Relaxed structures from a DFT study of Al on Ga's site next to O on N's site in GaN (P63mc)

They can include metastable forms, forms that only their symmetry keeps from distorting, and reference structures, such as a clean host or a free molecule. Many lattices were held, and may come from another functional. Learned potentials proposed many of the starting structures, and made any amorphous part.

A supercell with the defect (1 Al, 77 Ga, 77 N and 1 O atoms, charge +1), relaxed in r2SCAN:
156
Lattice="11.1438 -2.7574 5.1846 -1.592 -8.2721 10.3692 6.3679 -5.5148 -10.3692" pbc="T T T"
N 7.962 -6.436 -8.416
Ga 6.368 -7.353 -7.776
N 6.369 -7.354 -5.82
N 9.553 -7.354 -5.824
N 12.738 -7.357 -5.833
N 4.776 -4.596 -5.813
Ga 6.368 -9.195 -5.185
Ga 4.775 -6.441 -5.192
Ga 7.962 -6.433 -5.184
Ga 11.147 -6.435 -5.187
N 6.367 -9.192 -3.231
N 9.553 -9.192 -3.232
N 12.737 -9.191 -3.23
N 15.92 -9.193 -3.23
N 4.777 -6.433 -3.214
N 7.961 -6.432 -3.228
N 11.145 -6.435 -3.233
N 3.186 -3.677 -3.213
N 6.371 -3.675 -3.223
Ga 4.781 -4.592 -2.692
Ga 4.775 -10.112 -2.594
Ga 7.962 -10.112 -2.595
Ga 11.145 -10.109 -2.592
Ga 14.328 -10.112 -2.592
Ga 6.378 -7.359 -2.6
Ga 9.555 -7.355 -2.594
Ga 12.736 -7.353 -2.593
Ga 15.919 -7.353 -2.593
Ga 7.965 -4.599 -2.586
N 6.371 -12.866 -0.64
N 4.777 -10.106 -0.639
N 7.962 -10.109 -0.641
N 11.143 -10.11 -0.639
N 14.326 -10.114 -0.635
N 12.735 -7.352 -0.635
N 3.19 -7.334 -0.642
N 6.371 -7.343 -0.643
N 9.547 -7.347 -0.639
O 4.843 -4.557 -0.614
N 7.903 -4.576 -0.625
N 11.131 -4.595 -0.639
N 3.194 -1.84 -0.643
Ga 14.325 -11.957 -0.002
Ga 4.776 -11.949 0.001
Ga 7.964 -11.95 0.001
Ga 11.144 -11.949 0.001
Ga 6.374 -9.202 0.002
Ga 9.553 -9.189 0.001
Ga 12.734 -9.192 -0.002
Ga 4.784 -6.514 0.028
Ga 7.965 -6.427 0.005
Ga 11.141 -6.433 0
Ga 14.322 -6.431 -0.008
Al 6.397 -3.66 0.004
Ga 9.541 -3.676 -0.001
Ga 3.12 -3.63 0.028
Ga 1.586 -0.909 0.001
N 4.777 -6.426 1.947
N 3.192 -3.68 1.947
N 6.359 -3.682 1.884
N 9.552 -14.706 1.954
N 4.776 -11.949 1.956
N 7.96 -11.949 1.953
N 11.143 -11.949 1.953
N 14.327 -11.949 1.954
N 3.184 -9.188 1.953
N 6.367 -9.189 1.952
N 9.551 -9.191 1.954
N 12.735 -9.192 1.954
N 1.592 -6.434 1.955
N 7.961 -6.434 1.954
N 11.145 -6.434 1.954
N 9.547 -3.677 1.951
Ga 6.369 -12.866 2.592
Ga 9.552 -12.865 2.594
Ga 12.732 -12.87 2.59
Ga 4.776 -10.109 2.592
Ga 7.961 -10.111 2.594
Ga 11.14 -10.112 2.591
Ga 14.319 -10.115 2.585
Ga 3.177 -7.354 2.599
Ga 6.377 -7.356 2.598
Ga 9.553 -7.354 2.592
Ga 12.729 -7.358 2.586
Ga 1.588 -4.6 2.599
Ga 4.786 -4.589 2.594
Ga 7.954 -4.593 2.583
Ga 11.14 -4.594 2.591
Ga 3.186 -1.829 2.598
Ga 6.367 -1.844 2.583
N 14.33 -15.624 4.545
N 6.37 -12.868 4.547
N 9.553 -12.868 4.547
N 12.737 -12.864 4.544
N 1.589 -10.109 4.55
N 4.776 -10.109 4.547
N 7.96 -10.11 4.547
N 11.147 -10.108 4.546
N 3.186 -7.351 4.546
N 6.369 -7.352 4.546
N 9.557 -7.353 4.545
N 12.756 -7.357 4.543
N 1.595 -4.595 4.545
N 4.78 -4.593 4.538
N 7.957 -4.593 4.536
N 11.147 -4.596 4.545
Ga 12.735 -14.707 5.183
Ga 14.326 -11.956 5.185
Ga 4.783 -11.946 5.173
Ga 7.962 -11.949 5.186
Ga 11.143 -11.95 5.187
Ga 3.184 -9.19 5.185
Ga 6.369 -9.191 5.187
Ga 9.551 -9.192 5.187
Ga 12.73 -9.195 5.193
Ga 1.59 -6.435 5.186
Ga 4.778 -6.433 5.186
Ga 7.962 -6.431 5.183
Ga 11.139 -6.432 5.186
Ga 3.186 -3.677 5.185
Ga 6.371 -3.676 5.189
Ga 9.55 -3.675 5.183
N 12.736 -14.706 7.138
N 7.956 -11.95 7.142
N 11.143 -11.949 7.139
N 3.186 -9.192 7.141
N 6.364 -9.194 7.142
N 9.551 -9.192 7.138
N 1.592 -6.435 7.138
N 4.777 -6.433 7.137
N 7.96 -6.434 7.136
N 11.148 -6.435 7.137
Ga 9.55 -12.869 7.775
Ga 12.734 -12.867 7.776
Ga 1.591 -10.097 7.77
Ga 4.775 -10.104 7.783
Ga 7.96 -10.11 7.776
Ga 11.139 -10.112 7.778
Ga -0.001 -7.351 7.774
Ga 6.368 -7.352 7.776
Ga 9.551 -7.353 7.776
Ga 3.186 -7.348 7.775
N 4.764 -10.169 9.744
N 7.955 -10.112 9.729
N 11.142 -10.11 9.731
N 3.187 -7.359 9.729
N 6.362 -7.363 9.73
N 9.551 -7.354 9.73
Ga 11.135 -11.947 10.368
Ga 3.192 -9.189 10.375
Ga 6.363 -9.199 10.368
Ga 9.549 -9.193 10.369
N 11.141 -11.95 12.323
N 6.365 -9.195 12.32
N 9.55 -9.192 12.322
Ga 7.959 -10.111 12.961
